Relaxed structures from a DFT study of the gas-phase protolysis Mo(CH2CHCH2)Cp(CO)2 + HCOOH → Mo(CH2CHCH2)(HCOO)(CO)2 + CpH

They can include metastable forms and fragments. Learned potentials proposed many of the starting structures.

A free molecule (6 C, 6 H, 1 Mo and 4 O atoms, singlet), relaxed in ωB97X-D3(BJ):
17
pbc="F F F"
Mo -0.503 0.002 0.174
C 0.309 -0.268 -1.926
H 0.714 -1.263 -2.132
H -0.329 0.134 -2.722
C 1.073 0.648 -1.15
H 0.968 1.731 -1.284
C 1.755 0.118 -0.027
H 2.211 0.815 0.683
H 2.248 -0.855 -0.109
C -1.239 -1.654 -0.574
O -1.658 -2.642 -0.988
C 0.289 -1.281 1.348
O 0.764 -2.074 2.041
O -0.499 1.947 1.298
C -1.664 1.676 1.69
H -2.216 2.379 2.343
O -2.22 0.587 1.336

The products' complex (11 C, 12 H, 1 Mo and 4 O atoms, singlet), relaxed in ωB97X-D3(BJ):
28
pbc="F F F"
Mo 0.209 -0.357 0.079
C 1.635 0.569 -1.558
H 1.564 0.247 -2.6
H 1.381 1.607 -1.334
C 2.428 -0.178 -0.692
H 2.861 -1.111 -1.07
C 2.398 0.015 0.713
H 2.31 1.027 1.114
H 2.947 -0.696 1.335
C -1.229 -1.245 -1.399
H -0.928 -2.02 -2.104
C -1.257 0.152 -1.615
H -0.951 0.607 -2.557
C -2.247 0.798 -0.659
H -3.289 0.804 -1.043
C -2.028 -0.186 0.477
H -2.431 -0.046 1.482
C -1.723 -1.466 -0.056
H -1.867 -2.434 0.422
C 0.167 -0.622 2.151
O 0.119 -1.014 3.215
C 0.771 -2.244 -0.037
O 1.113 -3.341 -0.079
O -0.111 1.728 2.646
C -0.003 2.328 1.579
H -0.037 3.442 1.572
O 0.161 1.811 0.415
H -1.965 1.824 -0.395
